Relaxed structures: amorphous Ge20In20Sb15Se45

A learned potential made each cell by melting and quenching, and DFT then relaxed it at 0 K.

A cell of the glass, with its volume free (Ge20In19Sb15Se44), relaxed in r2SCAN+rVV10:
98
Lattice="13.9823 0 0 0 13.9823 0 0 0 13.9823" pbc="T T T"
In 0.882 1.204 0.13
Sb 5.431 5.736 0.194
Ge 4.546 1.305 0.282
Ge 11.595 3.286 0.513
Se 1.477 3.769 0.631
Sb 1.345 10.1 0.62
Se 9.301 12.505 0.643
Sb 8.112 8.27 0.84
Ge 3.827 3.656 0.908
Se 11.701 9.422 0.985
Se 12.91 13.61 1.06
Sb 4.189 10.152 1.191
In 7.405 3.961 1.268
Se 11.718 5.55 1.294
Se 6.606 1.269 1.529
Se 2.762 0.101 1.696
Ge 12.073 1.598 2.331
Sb 5.556 7.805 2.28
Ge 9.536 10.055 2.336
Sb 0.32 6.517 2.371
Sb 13.615 9.271 2.82
Se 9.793 1.467 3.116
Se 3.864 3.558 3.35
Se 7.514 12.316 3.487
Se 7.856 5.049 3.644
Ge 4.114 11.329 3.626
Se 11.553 11.73 3.894
Sb 0.127 1.407 4.164
Se 2.304 7.329 4.203
In 3.099 1.027 4.31
Ge 5.406 13.489 4.262
In 1.286 4.504 4.566
Se 8.974 8.836 4.769
In 9.643 13.371 4.817
Se 4.957 9.539 5.016
Se 1.965 11.176 4.964
In 5.845 3.782 5.109
In 13.717 12.73 5.112
In 9.299 3.465 5.161
Se 11.808 4.275 5.258
Se 12.313 7.901 5.688
In 7.155 10.778 5.652
Se 5.278 6.278 5.902
Se 7.387 1.913 6.035
In 11.014 10.259 6.108
Ge 12.675 2.254 6.231
In 0.898 7.97 6.291
In 7.697 7.207 6.372
Se 3.433 2.923 6.634
Se 5.457 12.925 6.657
Se 10.785 0.903 6.866
Ge 3.357 11.584 7.142
Se 9.071 11.89 7.091
Se 12.999 11.603 7.434
Se 8.952 5.269 7.479
Se 0.662 5.475 7.48
In 11.45 6.064 7.505
Ge 2.85 4.746 8.14
Ge 4.45 9.125 8.122
Se 1.995 13.604 8.145
Ge 4.505 6.568 8.218
Se 7.087 9.028 8.236
Se 1.592 9.077 8.517
Sb 13.91 2.797 8.556
Ge 11.304 13.052 8.608
In 3.999 1.369 8.882
Se 11.241 8.302 9.239
Se 12.019 4.305 9.514
Se 6.117 5.281 9.486
Sb 6.783 2.163 9.618
Se 13.015 0.597 9.815
Ge 9.899 2.966 10.07
Se 2.655 3.502 10.197
Ge 7.575 7.44 10.211
In 13.654 8.811 10.297
Sb 5.324 12.683 10.304
Ge 4.792 10.038 10.429
In 1.289 12.367 10.392
Sb 7.96 13.657 10.572
Se 13.042 11.268 11.197
Ge 9.857 8.198 11.331
Ge 4.502 4.903 11.42
Ge 11.342 1.304 11.508
Se 9.537 10.659 11.512
Se 2.689 10.404 11.563
Se 9.415 4.648 11.819
Se 2.184 0.415 11.89
Se 6.055 8.544 11.893
Se 5.906 2.884 11.986
Se 13.968 6.83 12.079
Se 13.017 2.752 12.59
In 11.265 12.802 12.817
Sb 4.113 12.92 12.944
In 11.513 7.23 13.239
In 8.152 0.662 13.317
Sb 7.582 10.671 13.283
Ge 9.295 3.091 13.645
Sb 1.831 7.352 13.917

A cell of the glass, with its volume free (Ge20In21Sb15Se46), relaxed in r2SCAN+rVV10:
102
Lattice="14.1097 0 0 0 14.1097 0 0 0 14.1097" pbc="T T T"
Se 0.518 11.821 0.353
Sb 0.862 4.357 0.484
Se 7.284 9.966 0.465
Sb 13.701 7.868 0.745
Ge 5.782 3.763 0.75
Se 3.655 9.158 0.82
Se 9 13.719 0.849
In 3.242 2.974 1.043
Se 11.701 2.029 1.108
Se 10.969 10.468 1.051
Ge 9.283 8.67 1.212
Se 4.167 12.666 1.339
Se 6.438 5.956 1.621
In 6.605 13.451 1.963
Ge 13.82 2.562 2.094
In 12.303 13.009 2.207
Ge 3.268 0.622 2.313
Se 6.556 2.081 2.4
In 4.08 6.933 2.524
Sb 0.972 9.848 2.487
Se 0.809 0.412 2.66
Ge 1.804 5.643 2.655
Se 9.563 4.428 2.974
Se 8.927 8.584 3.552
Se 3.231 3.921 3.695
Se 12.534 6.825 3.954
Se 13.018 10.627 4.035
Ge 8.404 2.55 4.148
Ge 9.644 11.648 4.051
In 7.818 6.193 4.195
Se 13.111 2.963 4.312
Se 7.25 12.604 4.406
Sb 5.846 10.267 4.483
Sb 3.276 11.696 4.704
Ge 0.691 6.29 4.798
Se 1.76 8.503 4.835
Sb 10.916 14.008 4.751
Sb 4.168 0.356 4.867
Se 5.248 7.257 4.952
In 11.21 4.776 5.085
Se 6.872 4.027 5.566
In 11.287 8.566 5.55
In 1.37 3.455 5.673
Sb 1.421 0.571 5.943
Ge 0.449 10.358 6.118
Se 9.677 10.57 6.324
Se 9.61 6.537 6.406
In 8.737 0.537 6.576
Sb 12.736 12.996 6.667
Ge 6.186 1.667 6.94
Se 10.318 2.879 6.853
In 4.292 6.184 7.274
Sb 5.763 9.622 7.332
Se 3.515 3.676 7.446
Se 13.441 4.635 7.359
Se 13.043 8.927 7.586
Sb 3.24 11.091 7.557
In 8.357 4.482 7.87
Sb 4.903 13.465 8.028
Ge 11.077 11.469 8.285
In 0.281 6.765 8.545
Se 2.664 7.784 8.482
Sb 7.193 11.853 8.452
Se 1.55 0.997 8.604
Ge 12.103 0.488 8.766
Se 9.826 13.647 8.934
Se 6.364 6.109 8.963
In 11.928 3.244 9.117
Se 9.155 8.591 9.14
Se 7.301 2.219 9.212
Ge 1.93 3.465 9.424
Ge 11.088 6.972 9.51
Ge 1.141 12.81 9.712
Se 9.855 4.871 10.101
In 4.289 0.418 10.523
In 5.852 4.023 10.464
Se 12.894 13.066 10.56
Se 0.32 5.995 11.122
Ge 6.768 11.546 11.085
Se 3.685 2.863 11.295
Ge 13.026 4.047 11.431
Se 4.833 10.143 11.359
Ge 9.124 8.635 11.46
Se 1.354 9.577 11.479
Se 10.517 1.735 11.771
Se 2.278 13.481 11.876
Se 11.264 7.726 12.014
Se 0.305 2.175 12.225
Se 7.659 6.876 12.179
Se 6.183 13.619 12.244
Se 4.009 6.152 12.616
Ge 8.498 10.715 12.602
Sb 12.568 0.423 12.948
In 8.238 1.068 12.87
Se 7.278 3.551 12.927
Sb 13.265 10.058 12.997
In 2.86 11.172 13.083
In 1.889 7.528 13.183
In 5.536 8.208 13.185
In 11.234 4.03 13.407
Ge 10.374 12.138 13.455
In 9.636 6.288 13.973

A cell of the glass, with its volume free (Ge20In19Sb15Se44), relaxed in r2SCAN+rVV10:
98
Lattice="13.96 0 0 0 13.96 0 0 0 13.96" pbc="T T T"
Ge 5.436 5.697 0.148
Se 10.358 6.256 0.139
Sb 4.037 11.871 0.085
Se 1.942 1.2 0.312
Se 6.357 1.191 0.581
In 13.165 6.361 0.756
Se 3.893 7.36 0.944
Sb 9.228 12.179 0.913
Se 13.482 12.476 1.021
Ge 10.611 8.279 1.534
In 4.089 2.18 1.644
Ge 6.763 8.851 1.646
Se 0.591 4.335 1.7
Ge 12.546 0.748 1.827
Se 7.034 5.202 1.793
In 2.399 10.333 1.816
Se 0.848 8.281 2.127
Ge 5.836 11.151 2.072
Ge 8.917 9.892 2.3
Sb 9.01 2.375 2.464
In 2.305 6.14 2.881
Se 11.908 7.085 3.104
Sb 10.253 13.796 3.079
Se 3.74 0.101 3.338
Se 11.044 3.683 3.333
Sb 6.253 13.493 3.46
Se 4.401 9.877 3.603
Se 3.808 3.97 3.665
Se 1.164 11.781 3.723
Se 0.115 1.365 3.808
Sb 12.989 10.046 3.933
Ge 6.195 4.861 4.184
Se 7.346 2.639 4.503
Se 0.228 5.423 4.822
In 9.546 5.742 4.75
Ge 8.737 10.019 4.83
Se 3.388 7.237 5.338
Se 11.911 11.877 5.434
In 12.707 3.133 5.469
Sb 3.174 11.462 5.46
Se 10.573 8.677 5.584
Sb 8.993 12.521 5.827
In 13.664 13.685 5.811
Sb 6.731 8.53 5.954
Ge 6.307 12.755 6.034
In 3.487 1.476 6.156
Ge 13.738 8.926 6.247
Ge 2.241 9.118 6.453
In 2.398 5.166 6.69
Ge 13.219 6.525 6.735
Se 11.617 1.056 7.033
Se 11.4 5.012 7.078
Se 1.05 2.872 7.16
Se 1.827 13.259 7.258
Sb 6.163 0.913 7.655
Se 4.7 4.378 7.675
In 7.734 4.675 7.668
Sb 6.096 10.698 7.751
Se 7.891 7.565 8.057
Se 13.022 10.284 8.108
In 10.327 8.924 8.219
Sb 8.791 11.422 8.503
Se 0.837 6.305 8.585
Se 2.835 9.287 8.753
Ge 12.268 1.155 9.38
In 4.639 12.961 9.372
Ge 8.022 13.865 9.475
Sb 13.707 3.437 9.586
In 0.201 8.652 9.843
In 1.971 11.777 9.761
Se 11.643 7.393 9.941
In 4.195 4.094 10.224
Sb 9.815 1.799 10.349
Se 2.034 2.577 10.707
Se 4.378 6.773 10.712
Se 6.314 2.671 10.861
Se 8.127 5.748 10.992
Sb 13.607 13.424 11.023
Se 11.706 11.731 11.398
Se 6.717 13.007 11.394
In 9.906 7.59 11.864
Se 8.71 9.899 11.906
Se 1.123 9.858 11.981
Ge 6.36 6.828 12.116
Ge 5.419 0.961 12.32
Se 12.621 3.376 12.29
Se 0.526 6.246 12.33
Se 4.737 10.095 12.254
Ge 2.94 0.07 12.356
In 2.662 7.797 12.572
Se 9.931 0.899 12.762
Ge 12.396 1.105 13.126
In 1.238 3.719 13.148
Ge 6.812 9.098 13.097
In 8.294 3.548 13.434
Se 4.013 3.917 13.457
Se 12.056 9.191 13.801
Ge 11.635 11.559 13.824

A cell of the glass, with its volume free (Ge20In21Sb15Se46), relaxed in r2SCAN+rVV10:
102
Lattice="14.1898 0 0 0 14.1898 0 0 0 14.1898" pbc="T T T"
Ge 12.107 3.485 0.028
In 1.364 7.92 0.197
Ge 4.896 6.223 0.443
Se 8.874 8.655 0.553
In 8.281 3.606 0.964
In 5.916 8.621 1.149
Se 10.38 12.523 1.194
Se 1.031 0.981 1.275
Se 13.994 6.386 1.585
In 10.096 6.649 1.742
Se 3.018 9.234 1.73
In 1.49 12.076 1.722
Se 6.802 12.108 1.807
Ge 8.623 0.011 1.875
Sb 4.168 1.593 2.05
In 8.95 10.651 2.244
Sb 12.811 0.804 2.267
Se 7.628 5.791 2.359
Se 12.891 9.799 2.395
Sb 12.333 3.584 2.653
Se 4.003 5.426 2.662
Se 9.941 2.458 2.803
In 1.571 3.51 2.906
Se 6.45 2.017 3.312
Se 3.571 13.617 3.42
Ge 13.453 7.732 3.521
Se 6.111 8.867 3.802
In 3.613 7.973 3.939
In 5.289 11.517 3.884
In 6.154 4.508 4.079
Se 11.196 6.897 4.056
In 11.984 11.207 4.401
Se 0.074 12.816 4.427
Se 9.467 9.796 4.712
Se 10.239 13.304 4.736
Ge 13.564 0.95 4.981
Se 2.887 10.478 5.103
Ge 4.796 0.786 5.42
Se 3.016 2.612 5.492
Se 13.918 4.85 5.696
Se 9.057 3.835 5.775
Se 2.568 6.605 5.927
Ge 0.132 7.376 6.026
Ge 8.849 11.715 6.081
Se 6.533 12.344 6.116
In 11.336 4.962 6.333
Sb 11.365 0.557 6.58
Ge 1.459 1.086 6.59
Se 5.65 4.96 6.584
Ge 0.924 11.722 6.556
Se 12.804 10.361 6.788
Se 3.326 13.39 7.043
In 4.325 10.789 7.385
Ge 7.907 5.062 7.452
In 5.942 2.189 7.636
Sb 8.849 7.589 7.813
Se 5.823 8.639 7.771
Se 11.356 7.004 7.953
Sb 12.376 12.554 8.242
In 0.148 4.373 8.286
In 3.537 7.45 8.319
Se 11.93 3.234 8.466
Sb 9.665 11.606 8.72
Se 2.196 9.678 8.784
Se 1.438 2.191 8.983
Sb 8.553 0.03 9.32
Se 7.595 3.6 9.393
Ge 3.554 13.965 9.428
Se 0.307 6.538 9.633
Ge 3.828 2.404 9.652
Se 3.769 5.374 9.827
Se 5.188 12.164 9.776
Ge 6.772 9.641 10.038
Sb 10.661 4.651 10.307
Se 1.535 12.893 10.296
Sb 8.369 7.451 10.644
In 6.192 5.586 10.828
Ge 13.448 9.433 10.93
In 10.091 1.818 11.147
In 3.003 10.736 11.177
Ge 12.978 5.691 11.295
Ge 6.74 13.487 11.263
Sb 13.517 1.629 11.456
Se 4.957 8.86 11.637
Se 12.047 11.452 11.605
In 10.036 9.59 12.083
Sb 3.396 2.14 12.428
Se 7.704 11.517 12.429
Se 12.375 7.704 12.49
Sb 1.337 0.026 12.734
Ge 14.037 3.955 12.725
Se 0.936 9.943 12.758
Se 2.916 6.134 13.169
Se 6.068 4.499 13.415
Ge 5.749 10.447 13.416
Sb 11.557 0.949 13.477
Se 3.87 11.925 13.549
Sb 5.331 0.315 13.726
Se 7.937 1.332 13.816
Se 10.201 5.031 13.798
Ge 1.979 3.953 14.11
In 13.058 12.289 14.072

A cell of the glass, with its volume free (Ge20In19Sb15Se44), relaxed in r2SCAN+rVV10:
98
Lattice="13.99 0 0 0 13.99 0 0 0 13.99" pbc="T T T"
Se 10.803 12.417 0.031
Sb 13.627 4.576 0.227
Se 10.525 2.209 0.605
Se 6.886 11.796 0.613
Ge 3.413 5.464 0.687
Ge 12.549 7.26 0.751
In 10.455 9.968 0.815
Sb 8.779 13.935 0.809
Ge 10.024 6.729 0.947
Se 2.24 7.555 1.14
In 4.896 13.495 1.097
Se 8.27 8.485 1.18
Sb 0.08 11.212 1.234
In 5.134 9.289 1.612
Ge 2.623 10.667 2.212
Sb 12.547 9.323 2.697
Se 9.646 5.239 2.801
Se 6.294 4.226 2.936
Ge 3.911 4.579 2.88
Se 6.203 0.843 2.994
Se 3.183 12.895 3.035
Sb 13.924 4.09 3.125
Sb 12.75 13.162 3.131
In 11.83 2.016 3.178
Sb 2.413 2.42 3.211
Sb 1.229 7.364 3.62
Ge 8.812 12.613 3.66
Se 9.36 2.441 4.074
Ge 11.247 6.549 4.325
Se 5.178 7.828 4.251
In 7.419 6.283 4.4
Se 2.037 9.821 4.46
Ge 3.443 6.194 4.601
Sb 11.025 11.329 4.56
Se 7.069 11.154 4.817
Se 9.317 8.125 4.908
In 5.364 13.206 4.87
In 6.024 2.824 5.165
Ge 9.017 0.479 5.337
Sb 0.526 13.79 5.315
Se 3.369 2.47 5.727
Se 12.797 1.691 6.115
In 4.259 9.551 6.245
Se 11.4 5.133 6.396
Se 6.966 0.86 6.609
Se 6.758 5.04 6.641
Sb 13.491 8.98 6.651
Se 3.689 12.233 6.712
Ge 10.84 0.623 7.04
Se 0.699 4.865 7.046
Sb 3.302 5.057 7.024
Ge 11.562 12.305 6.975
In 10.74 8.547 7.17
Sb 0.097 11.765 7.432
In 7.52 11.055 7.463
In 9.171 5.007 7.653
Se 2.796 7.821 7.652
Se 6.324 8.809 7.742
Se 10.071 10.947 8.303
Se 9.336 7.317 9.049
Se 4.53 1.879 9.107
In 0.565 6.435 9.109
In 4.404 13.19 9.118
Ge 10.516 1.767 9.27
Se 13.253 8.674 9.285
Se 6.958 12.775 9.303
Se 8.778 3.334 9.66
In 4.394 8.023 9.789
Se 0.392 1.739 9.905
Se 3.452 10.527 10.022
Se 6.384 6.306 10.272
Ge 12.34 2.631 10.736
Se 0.084 12.082 10.733
Sb 2.893 4.212 10.81
Se 12.866 5.046 10.811
Se 10.102 13.949 10.832
In 6.47 2.112 10.885
In 10.904 6.775 11.086
Se 2.255 6.766 11.155
In 11.296 11.3 11.228
Se 8.414 10.023 11.37
Ge 0.89 0.126 11.6
Ge 5.444 4.542 11.595
Ge 3.344 13.762 11.652
Ge 4.79 10.862 11.949
Ge 7.064 11.925 11.924
Ge 8.089 0.304 12.127
In 1.051 9.788 12.214
In 7.378 7.86 12.508
Se 12.014 8.611 12.689
Se 4.833 8.635 12.768
Se 9.13 5.755 12.854
Se 4.628 1.269 13.1
Ge 12.468 2.325 13.248
Se 3.166 11.96 13.353
Sb 2.187 3.433 13.53
Se 13.926 0.483 13.756
Se 5.657 5.47 13.816

A cell of the glass, with its volume free (Ge20In21Sb15Se46), relaxed in r2SCAN+rVV10:
102
Lattice="14.159 0 0 0 14.159 0 0 0 14.159" pbc="T T T"
Se 1.774 11.977 0.175
Se 6.218 4.312 0.254
Sb 9.531 3.119 0.356
Se 13.501 6.931 0.421
Se 8.984 7.205 0.538
Ge 13.64 4.366 0.787
Ge 5.513 11.01 1.05
Se 6.787 13.856 1.16
In 3.943 3.345 1.256
Ge 1.706 6.948 1.318
Se 13.011 1.182 1.47
Se 11.725 10.924 1.481
Se 4.685 8.729 1.703
Se 7.837 10.41 1.727
In 2.808 13.964 1.885
Se 11.455 4.611 2.1
In 14.079 11.729 2.104
Ge 8.792 12.705 2.05
In 11.208 8.095 2.153
Sb 6.755 6.452 2.417
Sb 7.507 1.89 2.575
Se 4.47 12.174 3.025
Se 0.953 9.489 3.074
Ge 11.979 2.53 3.292
Ge 0.636 5.434 3.331
Se 4.413 5.35 3.299
Se 3.476 1.942 3.504
Se 0.731 13.699 3.66
Se 8.243 4.602 3.751
In 3.488 9.8 4.027
Sb 9.715 0.847 4.343
Se 13.151 6.953 4.371
Ge 5.652 1.471 4.499
Se 14.108 3.263 4.463
Se 9.578 8.278 4.601
Se 8.22 12.668 4.629
Ge 7.208 7.776 4.783
Ge 2.585 5.685 4.881
Se 6.127 9.917 5.014
Se 12.388 11.356 5.313
Ge 12.307 4.858 5.42
Ge 4.982 13.316 5.465
Sb 6.391 3.811 5.554
In 9.812 10.735 5.552
In 0.299 9.241 5.724
Ge 2.243 13.425 5.754
Se 2.838 7.801 5.92
Se 2.433 11.033 6.282
Se 3.068 4.03 6.554
Sb 8.537 2.23 6.679
Sb 9.808 4.82 7.116
Se 6.437 7.045 7.153
Se 10.961 14.067 7.335
Ge 12.768 12.561 7.367
Se 13.517 5.511 7.585
In 6.526 9.735 7.678
Se 6.379 12.482 7.651
Se 9.18 9.46 7.864
Ge 0.782 13.72 7.916
Sb 13.05 8.517 8.189
Se 3.879 0.685 8.329
In 1.172 3.651 8.433
In 4.095 6.032 8.372
Se 5.858 3.699 8.785
In 6.832 0.835 9.039
In 7.794 5.469 8.978
In 4.22 12.22 9.194
Ge 13.905 1.417 9.329
Sb 11.674 4.424 9.275
Se 12.576 11.002 9.288
Sb 1.553 8.651 9.393
Se 1.556 12.059 9.56
Se 4.829 9.55 9.68
In 10.013 10.799 9.915
In 11.252 0.595 9.964
Ge 3.113 2.278 9.951
Se 9.021 13.15 10.21
Se 9.42 2.537 10.373
Sb 1.64 5.933 10.412
Sb 11.032 6.889 10.627
Ge 5.45 2.673 11.022
Se 1.199 1.437 11.344
Se 7.369 6.311 11.448
Se 4.734 12.836 11.727
Se 0.704 9.379 11.772
In 13.58 6.955 11.925
In 2.11 13.211 12.016
Ge 5.482 4.936 12.198
In 5.296 10.22 12.31
Sb 7.932 1.902 12.442
Ge 3.405 6.364 12.415
Se 10.31 9.931 12.354
Se 12.279 14.001 12.439
Se 12.853 3.683 12.61
Sb 7.925 13.19 12.743
In 9.806 5.434 12.777
In 7.886 9.291 13.347
Sb 2.907 8.862 13.558
Ge 11.782 1.872 13.708
In 10.556 12.359 13.711
Se 3.528 1.177 13.974
Se 2.221 4.893 13.998
